Relaxed structures from a DFT study of atomic H adsorbed on Ru/Si-terminated CsCl-type RuSi(110) precovered with 1.2 dmbd per nm²

They can include metastable forms and reference structures, such as a clean host or a free molecule. Learned potentials proposed many of the starting structures, and made any amorphous part.

A slab (C12H20Ru56Si56), relaxed in rev-vdW-DF2 with the first 56 atoms held:
144
Lattice="14.3579 0 0 -4.786 11.8446 0 0 0 25" pbc="T T F"
Si 3.59 0 6
Si 10.768 0 6
Ru 1.196 0.846 6
Ru 8.375 0.846 6
Si 5.982 1.692 6
Si 13.161 1.692 6
Ru 3.59 2.538 6
Ru 10.768 2.538 6
Si 1.196 3.384 6
Si 8.375 3.384 6
Ru -1.196 4.23 6
Ru 5.982 4.23 6
Si 3.59 5.076 6
Si 10.768 5.076 6
Ru 1.196 5.922 6
Ru 8.375 5.922 6
Si -1.196 6.768 6
Si 5.982 6.768 6
Ru 3.59 7.614 6
Ru 10.768 7.614 6
Si 1.197 8.46 6
Si 8.375 8.46 6
Ru -1.196 9.306 6
Ru 5.982 9.306 6
Si -3.59 10.152 6
Si 3.59 10.152 6
Ru 1.197 10.999 6
Ru 8.375 10.999 6
Si 0 0 8.072
Si 7.179 0 8.072
Ru 4.786 0.846 8.072
Ru 11.965 0.846 8.072
Si 2.393 1.692 8.072
Si 9.572 1.692 8.072
Ru 0 2.538 8.072
Ru 7.179 2.538 8.072
Si 4.786 3.384 8.072
Si 11.965 3.384 8.072
Ru 2.393 4.23 8.072
Ru 9.572 4.23 8.072
Si 0 5.076 8.072
Si 7.179 5.076 8.072
Ru -2.393 5.922 8.072
Ru 4.786 5.922 8.072
Si 2.393 6.768 8.072
Si 9.572 6.768 8.072
Ru 0 7.614 8.072
Ru 7.179 7.614 8.072
Si -2.393 8.46 8.072
Si 4.786 8.46 8.072
Ru 2.393 9.306 8.072
Ru 9.572 9.306 8.072
Si 0 10.152 8.072
Si 7.179 10.152 8.072
Ru -2.393 10.999 8.072
Ru 4.786 10.999 8.072
Ru 1.156 0.895 10.132
Ru 8.373 0.862 10.078
Ru 10.789 2.549 10.072
Ru 3.555 2.581 10.128
Ru -1.152 4.194 10.116
Ru 5.978 4.228 10.094
Ru 1.237 5.893 10.127
Ru 8.335 5.951 10.127
Ru 3.594 7.617 10.094
Ru 10.724 7.651 10.116
Ru -1.217 9.295 10.072
Ru 6.017 9.263 10.128
Ru 1.2 10.983 10.078
Ru 8.416 10.95 10.132
Si 10.756 0.014 10.159
Si 5.993 1.687 10.179
Si 13.152 1.703 10.213
Si 8.378 3.371 10.181
Si 3.596 5.084 10.201
Si 10.77 5.064 10.164
Si -1.198 6.781 10.164
Si 5.977 6.76 10.201
Si 1.194 8.474 10.181
Si -3.58 10.142 10.213
Si 3.58 10.157 10.179
Si -1.184 11.831 10.159
Si 1.2 3.386 10.27
Si 8.373 8.459 10.27
Ru 4.798 0.829 12.099
Ru 11.934 0.825 12.107
Ru 7.178 2.538 12.129
Ru 9.573 4.206 12.108
Ru -2.393 5.923 12.084
Ru 4.786 5.923 12.137
Ru -0.001 7.638 12.108
Ru 2.394 9.307 12.129
Ru -2.362 11.02 12.107
Ru 4.775 11.015 12.099
Si 0 0 12.187
Si 2.436 1.66 12.193
Si 4.802 3.362 12.236
Si 11.94 3.373 12.241
Si -0.032 5.134 12.157
Si 7.18 5.058 12.246
Si 9.604 6.71 12.157
Si 2.392 6.786 12.246
Si -2.369 8.472 12.241
Si 4.771 8.482 12.236
Si 7.136 10.184 12.193
Si 7.179 0 12.304
Si 9.551 1.677 12.346
Ru 0 2.571 12.35
Ru 2.384 4.234 12.338
Ru 7.19 7.609 12.338
Ru 9.571 9.276 12.35
Si 0.021 10.168 12.346
C 0.344 1.989 14.496
C 2.805 3.703 14.485
C 6.772 8.134 14.487
C 9.221 9.863 14.494
H 1.294 1.468 14.634
H 2.965 2.631 14.623
C 0.27 3.402 14.556
C 1.506 4.264 14.553
C 8.074 7.581 14.554
C 9.305 8.45 14.556
H 6.604 9.204 14.626
H 8.268 10.377 14.631
H -1.26 4.969 14.811
H 9.018 5.603 14.81
H 0.576 6.248 14.813
H 10.847 6.895 14.814
H -0.52 1.436 14.873
H 3.626 4.313 14.869
H 5.955 7.517 14.871
H 10.081 10.422 14.872
H 12.543 3.309 15.119
H 7.272 5.657 15.125
H 2.322 6.181 15.127
H -2.969 8.559 15.12
C -0.96 3.992 15.219
C 1.382 5.62 15.22
C 8.208 6.225 15.218
C 10.539 7.87 15.22
H -0.755 4.126 16.296
H 1.179 5.471 16.296
H 8.411 6.374 16.294
H 10.335 7.735 16.298

A slab (C12H20Ru56Si56), relaxed in rev-vdW-DF2 with the first 56 atoms held:
144
Lattice="14.3579 0 0 -4.786 11.8446 0 0 0 25" pbc="T T F"
Si 3.59 0 6
Si 10.768 0 6
Ru 1.196 0.846 6
Ru 8.375 0.846 6
Si 5.982 1.692 6
Si 13.161 1.692 6
Ru 3.59 2.538 6
Ru 10.768 2.538 6
Si 1.196 3.384 6
Si 8.375 3.384 6
Ru -1.196 4.23 6
Ru 5.982 4.23 6
Si 3.59 5.076 6
Si 10.768 5.076 6
Ru 1.196 5.922 6
Ru 8.375 5.922 6
Si -1.196 6.768 6
Si 5.982 6.768 6
Ru 3.59 7.614 6
Ru 10.768 7.614 6
Si 1.197 8.46 6
Si 8.375 8.46 6
Ru -1.196 9.306 6
Ru 5.982 9.306 6
Si -3.59 10.152 6
Si 3.59 10.152 6
Ru 1.197 10.999 6
Ru 8.375 10.999 6
Si 0 0 8.072
Si 7.179 0 8.072
Ru 4.786 0.846 8.072
Ru 11.965 0.846 8.072
Si 2.393 1.692 8.072
Si 9.572 1.692 8.072
Ru 0 2.538 8.072
Ru 7.179 2.538 8.072
Si 4.786 3.384 8.072
Si 11.965 3.384 8.072
Ru 2.393 4.23 8.072
Ru 9.572 4.23 8.072
Si 0 5.076 8.072
Si 7.179 5.076 8.072
Ru -2.393 5.922 8.072
Ru 4.786 5.922 8.072
Si 2.393 6.768 8.072
Si 9.572 6.768 8.072
Ru 0 7.614 8.072
Ru 7.179 7.614 8.072
Si -2.393 8.46 8.072
Si 4.786 8.46 8.072
Ru 2.393 9.306 8.072
Ru 9.572 9.306 8.072
Si 0 10.152 8.072
Si 7.179 10.152 8.072
Ru -2.393 10.999 8.072
Ru 4.786 10.999 8.072
Ru 1.193 0.86 10.081
Ru 8.337 0.886 10.129
Ru 3.606 2.554 10.065
Ru 10.74 2.577 10.122
Ru -1.211 4.236 10.098
Ru 6.035 4.188 10.127
Ru 1.157 5.944 10.123
Ru 8.418 5.887 10.134
Ru 10.768 7.628 10.087
Ru 3.541 7.655 10.118
Ru -1.157 9.258 10.131
Ru 5.963 9.296 10.072
Ru 1.232 10.961 10.138
Ru 8.378 10.985 10.078
Si 3.576 0.016 10.161
Si 5.978 1.692 10.214
Si 13.168 1.687 10.177
Si 1.199 3.371 10.179
Si 3.589 5.063 10.164
Si 10.779 5.079 10.197
Si -1.204 6.761 10.199
Si 5.98 6.781 10.166
Si 8.372 8.477 10.181
Si 3.596 10.145 10.217
Si -3.6 10.159 10.18
Si 5.994 11.83 10.158
Si 8.381 3.384 10.274
Si 1.191 8.457 10.27
Ru 4.737 0.849 12.11
Ru 11.981 0.827 12.101
Ru -0.009 2.542 12.124
Ru 2.392 4.2 12.11
Ru 4.786 5.922 12.082
Ru 11.942 5.951 12.134
Ru 7.179 7.633 12.106
Ru 9.566 9.319 12.13
Ru -2.396 11.005 12.099
Ru 4.823 11.01 12.11
Si 7.173 0.006 12.212
Si 9.625 1.651 12.171
Si 4.767 3.384 12.226
Si -0.008 5.048 12.241
Si 7.152 5.127 12.177
Si 2.425 6.703 12.152
Si 9.56 6.796 12.23
Si -2.406 8.484 12.231
Si 4.81 8.468 12.243
Si -0.036 10.188 12.197
Si 0.009 0.004 12.31
Si 11.979 3.371 12.252
Ru 9.588 4.21 12.339
Ru 0.025 7.58 12.338
Ru 2.381 9.292 12.344
Si 7.201 10.165 12.341
Si 2.352 1.663 12.35
Ru 7.208 2.541 12.356
C 6.768 3.127 14.486
C 9.228 4.843 14.47
C 0.867 7.531 14.545
C -0.424 8.112 14.476
C 2.057 9.789 14.511
C 8.068 2.572 14.562
C 9.304 3.43 14.556
H 6.604 4.2 14.602
H 8.279 5.366 14.599
C 2.111 8.378 14.56
H -0.57 9.185 14.616
H 1.117 10.323 14.665
H 8.98 0.583 14.819
H 1.775 5.539 14.815
H 3.631 6.793 14.783
H 10.834 1.868 14.854
H 5.946 2.519 14.874
H 10.085 5.405 14.852
H -1.255 7.512 14.857
H 2.934 10.318 14.889
H 11.385 3.531 15.133
H 0.027 5.621 15.112
H 4.199 8.443 15.112
H 7.234 0.687 15.17
C 8.189 1.223 15.241
C 10.527 2.851 15.238
C 0.972 6.174 15.215
C 3.338 7.766 15.204
H 8.417 1.372 16.311
H 10.313 2.738 16.316
H 1.165 6.32 16.293
H 3.134 7.617 16.279

A slab (C12H20Ru56Si56), relaxed in rev-vdW-DF2 with the first 56 atoms held:
144
Lattice="14.3579 0 0 -4.786 11.8446 0 0 0 25" pbc="T T F"
Si 3.59 0 6
Si 10.768 0 6
Ru 1.196 0.846 6
Ru 8.375 0.846 6
Si 5.982 1.692 6
Si 13.161 1.692 6
Ru 3.59 2.538 6
Ru 10.768 2.538 6
Si 1.196 3.384 6
Si 8.375 3.384 6
Ru -1.196 4.23 6
Ru 5.982 4.23 6
Si 3.59 5.076 6
Si 10.768 5.076 6
Ru 1.196 5.922 6
Ru 8.375 5.922 6
Si -1.196 6.768 6
Si 5.982 6.768 6
Ru 3.59 7.614 6
Ru 10.768 7.614 6
Si 1.197 8.46 6
Si 8.375 8.46 6
Ru -1.196 9.306 6
Ru 5.982 9.306 6
Si -3.59 10.152 6
Si 3.59 10.152 6
Ru 1.197 10.999 6
Ru 8.375 10.999 6
Si 0 0 8.072
Si 7.179 0 8.072
Ru 4.786 0.846 8.072
Ru 11.965 0.846 8.072
Si 2.393 1.692 8.072
Si 9.572 1.692 8.072
Ru 0 2.538 8.072
Ru 7.179 2.538 8.072
Si 4.786 3.384 8.072
Si 11.965 3.384 8.072
Ru 2.393 4.23 8.072
Ru 9.572 4.23 8.072
Si 0 5.076 8.072
Si 7.179 5.076 8.072
Ru -2.393 5.922 8.072
Ru 4.786 5.922 8.072
Si 2.393 6.768 8.072
Si 9.572 6.768 8.072
Ru 0 7.614 8.072
Ru 7.179 7.614 8.072
Si -2.393 8.46 8.072
Si 4.786 8.46 8.072
Ru 2.393 9.306 8.072
Ru 9.572 9.306 8.072
Si 0 10.152 8.072
Si 7.179 10.152 8.072
Ru -2.393 10.999 8.072
Ru 4.786 10.999 8.072
Ru 1.167 0.847 10.073
Ru 8.346 0.847 10.073
Ru 3.591 2.539 10.064
Ru 10.77 2.539 10.064
Ru -1.169 4.238 10.078
Ru 6.01 4.238 10.078
Ru 1.173 5.981 10.126
Ru 8.352 5.981 10.126
Ru 3.573 7.663 10.126
Ru 10.752 7.663 10.126
Ru -1.178 9.262 10.136
Ru 6.001 9.262 10.136
Ru 1.222 10.935 10.135
Ru 8.401 10.935 10.135
Si 3.577 0.019 10.161
Si 10.756 0.019 10.161
Si 5.979 1.711 10.182
Si 13.158 1.711 10.182
Si 1.199 3.368 10.18
Si 8.378 3.368 10.18
Si 3.6 5.058 10.156
Si 10.779 5.058 10.156
Si -1.194 6.76 10.217
Si 5.984 6.76 10.217
Si -3.586 10.156 10.215
Si 3.593 10.156 10.215
Si 1.199 8.462 10.277
Si 8.377 8.462 10.277
Ru 4.785 0.85 12.097
Ru 11.964 0.85 12.097
Ru -0.004 2.545 12.129
Ru 7.175 2.545 12.129
Ru 2.397 4.217 12.096
Ru 9.576 4.217 12.096
Ru 4.764 5.871 12.108
Ru 11.943 5.871 12.108
Ru -2.385 11.061 12.11
Ru 4.794 11.061 12.11
Si 0.004 0.024 12.217
Si 7.183 0.024 12.217
Si -0.008 5.059 12.233
Si 7.171 5.059 12.233
Si 2.419 6.708 12.169
Si 9.598 6.708 12.169
Si -2.396 8.463 12.208
Si 4.783 8.463 12.208
Si -0.026 10.202 12.193
Si 7.152 10.202 12.193
Ru 0.002 7.625 12.348
Ru 7.181 7.625 12.348
Si 2.423 1.724 12.357
Si 9.602 1.724 12.357
Si 4.762 3.352 12.354
Si 11.94 3.352 12.354
Ru 2.401 9.267 12.358
Ru 9.58 9.267 12.358
C -0.404 8.099 14.5
C 6.774 8.099 14.5
C 1.99 9.897 14.48
C 9.169 9.897 14.48
C 0.912 7.585 14.56
C 8.091 7.585 14.56
C 2.112 8.488 14.563
C 9.291 8.488 14.563
H 1.023 10.39 14.598
H 8.202 10.39 14.598
H -0.602 9.161 14.661
H 6.577 9.161 14.661
H 1.919 5.637 14.816
H 9.098 5.637 14.816
H 3.709 7.001 14.84
H 10.888 7.001 14.841
H -1.191 7.441 14.871
H 5.988 7.441 14.871
H 2.825 10.489 14.863
H 10.004 10.489 14.863
H 0.167 5.63 15.101
H 7.346 5.63 15.101
C 1.081 6.228 15.214
C 8.26 6.228 15.214
H -3.023 8.693 15.195
H 4.156 8.693 15.195
C 3.348 7.954 15.256
C 10.527 7.954 15.257
H 1.259 6.375 16.294
H 8.438 6.375 16.294
H 3.122 7.787 16.325
H 10.301 7.788 16.325

A slab (C12H20Ru56Si56), relaxed in rev-vdW-DF2 with the first 56 atoms held:
144
Lattice="14.3579 0 0 -4.786 11.8446 0 0 0 25" pbc="T T F"
Si 3.59 0 6
Si 10.768 0 6
Ru 1.196 0.846 6
Ru 8.375 0.846 6
Si 5.982 1.692 6
Si 13.161 1.692 6
Ru 3.59 2.538 6
Ru 10.768 2.538 6
Si 1.196 3.384 6
Si 8.375 3.384 6
Ru -1.196 4.23 6
Ru 5.982 4.23 6
Si 3.59 5.076 6
Si 10.768 5.076 6
Ru 1.196 5.922 6
Ru 8.375 5.922 6
Si -1.196 6.768 6
Si 5.982 6.768 6
Ru 3.59 7.614 6
Ru 10.768 7.614 6
Si 1.197 8.46 6
Si 8.375 8.46 6
Ru -1.196 9.306 6
Ru 5.982 9.306 6
Si -3.59 10.152 6
Si 3.59 10.152 6
Ru 1.197 10.999 6
Ru 8.375 10.999 6
Si 0 0 8.072
Si 7.179 0 8.072
Ru 4.786 0.846 8.072
Ru 11.965 0.846 8.072
Si 2.393 1.692 8.072
Si 9.572 1.692 8.072
Ru 0 2.538 8.072
Ru 7.179 2.538 8.072
Si 4.786 3.384 8.072
Si 11.965 3.384 8.072
Ru 2.393 4.23 8.072
Ru 9.572 4.23 8.072
Si 0 5.076 8.072
Si 7.179 5.076 8.072
Ru -2.393 5.922 8.072
Ru 4.786 5.922 8.072
Si 2.393 6.768 8.072
Si 9.572 6.768 8.072
Ru 0 7.614 8.072
Ru 7.179 7.614 8.072
Si -2.393 8.46 8.072
Si 4.786 8.46 8.072
Ru 2.393 9.306 8.072
Ru 9.572 9.306 8.072
Si 0 10.152 8.072
Si 7.179 10.152 8.072
Ru -2.393 10.999 8.072
Ru 4.786 10.999 8.072
Ru 1.234 0.797 10.131
Ru 8.355 0.834 10.073
Ru 3.625 2.489 10.126
Ru 10.77 2.524 10.072
Ru -1.2 4.246 10.082
Ru 5.939 4.276 10.135
Ru 1.219 5.938 10.068
Ru 8.34 5.963 10.13
Ru 3.644 7.574 10.128
Ru 10.753 7.618 10.1
Ru -1.236 9.327 10.125
Ru 6.031 9.271 10.139
Ru 1.149 11.039 10.118
Ru 8.375 11.016 10.085
Si 10.763 0.018 10.18
Si 5.99 1.682 10.212
Si 13.149 1.7 10.179
Si 1.183 3.399 10.158
Si 8.388 3.371 10.159
Si 3.572 5.083 10.19
Si 10.777 5.073 10.178
Si -1.194 6.756 10.181
Si 1.198 8.446 10.166
Si 8.394 8.465 10.179
Si -3.596 10.144 10.202
Si 3.588 10.163 10.167
Si 5.988 6.769 10.274
Si -1.202 11.839 10.268
Ru 11.957 0.86 12.13
Ru -0.004 2.551 12.098
Ru 7.214 2.56 12.107
Ru 2.369 4.218 12.096
Ru 9.6 4.201 12.099
Ru 11.954 5.932 12.127
Ru 0.007 7.577 12.111
Ru 2.381 9.316 12.085
Ru 9.536 9.336 12.128
Ru 4.786 11.012 12.107
Si 7.203 0.016 12.243
Si 14.342 0.025 12.231
Si 2.352 1.725 12.191
Si 4.785 3.384 12.173
Si 7.245 5.045 12.194
Si -2.405 8.432 12.248
Si 4.742 8.505 12.182
Si 0.024 10.091 12.153
Si 7.163 10.184 12.214
Ru 4.771 0.837 12.348
Si 9.582 1.695 12.345
Si 11.982 3.39 12.305
Si -0.028 5.055 12.346
Si 9.584 6.738 12.278
Si 2.38 6.774 12.266
Ru -2.367 10.964 12.339
Ru 4.776 5.951 12.366
Ru 7.21 7.58 12.357
C 4.429 1.394 14.499
C 4.933 5.193 14.496
C 5.266 6.567 14.536
C 6.719 6.982 14.532
C 7.053 8.356 14.48
C -2.801 11.502 14.481
H 1.814 0.728 14.614
H 3.475 1.906 14.646
H 5.706 4.431 14.604
H 6.287 9.126 14.586
C -1.497 10.954 14.551
C -0.269 11.827 14.555
H -0.546 8.981 14.817
H 1.282 10.277 14.798
H 5.289 1.952 14.879
H 3.947 4.893 14.861
H 7.712 5.033 14.867
H 4.277 8.52 14.855
H 8.036 8.655 14.851
H -3.616 10.885 14.868
H 6.601 0.097 15.116
H -2.293 9.027 15.126
H 8.71 6.454 15.203
H 3.273 7.102 15.193
C 4.299 7.494 15.249
C -1.36 9.601 15.221
C 0.968 11.247 15.212
C 7.684 6.061 15.255
H 7.381 6.008 16.317
H 4.596 7.552 16.312
H -1.162 9.753 16.297
H 0.766 11.103 16.289

A slab (C12H21Ru56Si56), relaxed in rev-vdW-DF2 with the first 56 atoms held:
145
Lattice="14.3579 0 0 -4.786 11.8446 0 0 0 22.5" pbc="T T F"
Si 3.59 0 6
Si 10.768 0 6
Ru 1.196 0.846 6
Ru 8.375 0.846 6
Si 5.982 1.692 6
Si 13.161 1.692 6
Ru 3.59 2.538 6
Ru 10.768 2.538 6
Si 1.196 3.384 6
Si 8.375 3.384 6
Ru -1.196 4.23 6
Ru 5.982 4.23 6
Si 3.59 5.076 6
Si 10.768 5.076 6
Ru 1.196 5.922 6
Ru 8.375 5.922 6
Si -1.196 6.768 6
Si 5.982 6.768 6
Ru 3.59 7.614 6
Ru 10.768 7.614 6
Si 1.197 8.46 6
Si 8.375 8.46 6
Ru -1.196 9.306 6
Ru 5.982 9.306 6
Si -3.59 10.152 6
Si 3.59 10.152 6
Ru 1.197 10.999 6
Ru 8.375 10.999 6
Si 0 0 8.072
Si 7.179 0 8.072
Ru 4.786 0.846 8.072
Ru 11.965 0.846 8.072
Si 2.393 1.692 8.072
Si 9.572 1.692 8.072
Ru 0 2.538 8.072
Ru 7.179 2.538 8.072
Si 4.786 3.384 8.072
Si 11.965 3.384 8.072
Ru 2.393 4.23 8.072
Ru 9.572 4.23 8.072
Si 0 5.076 8.072
Si 7.179 5.076 8.072
Ru -2.393 5.922 8.072
Ru 4.786 5.922 8.072
Si 2.393 6.768 8.072
Si 9.572 6.768 8.072
Ru 0 7.614 8.072
Ru 7.179 7.614 8.072
Si -2.393 8.46 8.072
Si 4.786 8.46 8.072
Ru 2.393 9.306 8.072
Ru 9.572 9.306 8.072
Si 0 10.152 8.072
Si 7.179 10.152 8.072
Ru -2.393 10.999 8.072
Ru 4.786 10.999 8.072
Ru 1.201 0.834 10.096
Ru 8.42 0.814 10.117
Ru 10.808 2.515 10.123
Ru 3.542 2.581 10.126
Ru -1.185 4.23 10.096
Ru 5.94 4.268 10.118
Ru 1.227 5.886 10.125
Ru 8.355 5.912 10.069
Ru 3.616 7.59 10.136
Ru 10.775 7.604 10.078
Ru -1.196 9.328 10.075
Ru 5.95 9.354 10.128
Ru 1.242 10.97 10.098
Ru 8.34 11.05 10.13
Si 5.988 1.675 10.163
Si 13.169 1.702 10.2
Si 1.191 3.377 10.202
Si 8.372 3.396 10.169
Si 10.76 5.089 10.18
Si -1.215 6.768 10.173
Si 5.991 6.762 10.211
Si 8.388 8.447 10.158
Si 1.161 8.455 10.171
Si -3.578 10.146 10.185
Si 3.61 10.179 10.236
Si -1.194 11.832 10.178
Si 10.777 0.009 10.265
Si 3.586 5.08 10.263
Ru 4.777 0.837 12.092
Ru 0.017 2.524 12.136
Ru 7.179 2.531 12.091
Ru 9.566 4.257 12.109
Ru 11.955 5.915 12.128
Ru -0.051 7.611 12.095
Ru 7.211 7.635 12.106
Ru 9.567 9.293 12.098
Ru -2.379 10.983 12.138
Si 9.54 1.752 12.157
Si 4.815 3.328 12.155
Si 11.97 3.41 12.248
Si 7.209 5.09 12.24
Si 2.361 6.805 12.16
Si 4.793 8.453 12.193
Ru 2.379 9.276 12.191
Si 7.219 10.128 12.195
Si -4.768 11.816 12.23
Ru 11.95 0.882 12.337
Si 2.403 1.683 12.253
Ru 2.384 4.26 12.339
Si -0.039 5.079 12.251
Ru 4.789 5.888 12.343
Si -2.426 8.448 12.315
Si 0.009 10.157 12.295
Ru 4.814 11.027 12.341
Si 2.357 11.835 12.262
Si 9.593 6.784 12.37
H 2.315 9.218 13.835
C 12.391 0.383 14.486
C 1.982 4.786 14.495
C 4.426 6.515 14.472
C 5.204 10.446 14.493
C 9.866 0.007 14.564
C 11.075 0.905 14.555
C 3.285 4.234 14.559
C 4.514 5.103 14.55
H 1.817 5.856 14.637
H 3.472 7.032 14.598
H 6.173 9.96 14.627
H 7.798 11.162 14.63
H 8.29 1.524 14.828
H 4.228 2.256 14.803
H 10.086 2.861 14.805
H 6.054 3.552 14.835
H 5.283 7.08 14.848
H 4.355 9.857 14.847
H 13.194 1.022 14.863
H 1.167 4.169 14.883
H 2.486 2.311 15.134
H 11.831 2.85 15.124
H 6.599 5.219 15.117
H 2.998 11.689 15.119
C 8.617 0.553 15.227
C 10.909 2.259 15.217
C 3.423 2.879 15.22
C 5.747 4.533 15.226
H 8.814 0.681 16.306
H 10.708 2.107 16.292
H 3.636 3.025 16.294
H 5.54 4.416 16.305

A slab (C12H21Ru56Si56), relaxed in rev-vdW-DF2 with the first 56 atoms held:
145
Lattice="14.3579 0 0 -4.786 11.8446 0 0 0 22.5" pbc="T T F"
Si 3.59 0 6
Si 10.768 0 6
Ru 1.196 0.846 6
Ru 8.375 0.846 6
Si 5.982 1.692 6
Si 13.161 1.692 6
Ru 3.59 2.538 6
Ru 10.768 2.538 6
Si 1.196 3.384 6
Si 8.375 3.384 6
Ru -1.196 4.23 6
Ru 5.982 4.23 6
Si 3.59 5.076 6
Si 10.768 5.076 6
Ru 1.196 5.922 6
Ru 8.375 5.922 6
Si -1.196 6.768 6
Si 5.982 6.768 6
Ru 3.59 7.614 6
Ru 10.768 7.614 6
Si 1.197 8.46 6
Si 8.375 8.46 6
Ru -1.196 9.306 6
Ru 5.982 9.306 6
Si -3.59 10.152 6
Si 3.59 10.152 6
Ru 1.197 10.999 6
Ru 8.375 10.999 6
Si 0 0 8.072
Si 7.179 0 8.072
Ru 4.786 0.846 8.072
Ru 11.965 0.846 8.072
Si 2.393 1.692 8.072
Si 9.572 1.692 8.072
Ru 0 2.538 8.072
Ru 7.179 2.538 8.072
Si 4.786 3.384 8.072
Si 11.965 3.384 8.072
Ru 2.393 4.23 8.072
Ru 9.572 4.23 8.072
Si 0 5.076 8.072
Si 7.179 5.076 8.072
Ru -2.393 5.922 8.072
Ru 4.786 5.922 8.072
Si 2.393 6.768 8.072
Si 9.572 6.768 8.072
Ru 0 7.614 8.072
Ru 7.179 7.614 8.072
Si -2.393 8.46 8.072
Si 4.786 8.46 8.072
Ru 2.393 9.306 8.072
Ru 9.572 9.306 8.072
Si 0 10.152 8.072
Si 7.179 10.152 8.072
Ru -2.393 10.999 8.072
Ru 4.786 10.999 8.072
Ru 1.157 0.892 10.134
Ru 8.368 0.856 10.078
Ru 10.787 2.547 10.074
Ru 3.575 2.554 10.133
Ru -1.151 4.189 10.119
Ru 5.979 4.228 10.093
Ru 1.238 5.892 10.132
Ru 8.331 5.957 10.129
Ru 3.598 7.612 10.092
Ru 10.73 7.647 10.115
Ru -1.214 9.297 10.077
Ru 6.013 9.273 10.129
Ru 8.42 10.947 10.133
Ru 1.171 11.017 10.105
Si 10.754 0.015 10.161
Si 6.013 1.705 10.189
Si 13.151 1.702 10.211
Si 8.384 3.376 10.178
Si 3.6 5.083 10.197
Si 10.773 5.064 10.164
Si -1.196 6.778 10.166
Si 5.975 6.764 10.202
Si 1.196 8.473 10.177
Si -3.586 10.134 10.2
Si 3.58 10.161 10.179
Si -1.216 11.813 10.162
Si 1.201 3.384 10.261
Si 8.371 8.458 10.27
Ru 11.94 0.823 12.107
Ru 7.203 2.554 12.127
Ru 9.576 4.219 12.108
Ru -2.386 5.915 12.085
Ru 4.792 5.914 12.139
Ru 0.002 7.644 12.112
Ru 2.399 9.299 12.117
Ru -2.4 11 12.11
Ru 4.769 11.027 12.107
Ru 4.785 0.842 12.18
Si 2.431 1.669 12.166
Si 4.806 3.37 12.217
Si 11.939 3.37 12.249
Si -0.03 5.131 12.156
Si 9.605 6.71 12.157
Si 2.396 6.786 12.249
Si -2.369 8.455 12.246
Si 4.771 8.487 12.235
Si 7.133 10.187 12.194
Si 9.552 11.834 12.194
Ru 2.394 4.226 12.329
Si 7.193 5.074 12.258
Ru 7.172 7.625 12.337
Ru 9.579 9.252 12.348
Si 0.032 10.166 12.307
Si 2.386 11.835 12.28
Si 9.578 1.695 12.354
Ru 0.011 2.565 12.351
H 4.771 0.884 13.822
C 0.382 1.964 14.495
C 2.827 3.696 14.47
C 1.523 4.247 14.548
C 6.768 8.138 14.49
C 9.223 9.862 14.489
H 1.339 1.455 14.629
H 3.001 2.627 14.608
C 0.294 3.376 14.555
C 8.071 7.584 14.556
C 9.304 8.449 14.553
H 6.602 9.208 14.636
H 8.269 10.378 14.616
H -1.25 4.927 14.818
H 9.012 5.606 14.808
H 0.578 6.222 14.818
H 10.843 6.892 14.822
H -0.473 1.4 14.875
H 3.642 4.315 14.854
H 5.953 7.521 14.876
H 10.08 10.422 14.872
H 12.569 3.263 15.126
H 7.268 5.662 15.13
H 2.326 6.169 15.125
H -2.971 8.556 15.126
C -0.939 3.953 15.223
C 1.391 5.599 15.22
C 8.205 6.229 15.22
C 10.535 7.869 15.224
H -0.732 4.087 16.3
H 1.193 5.445 16.296
H 8.411 6.377 16.295
H 10.326 7.738 16.301
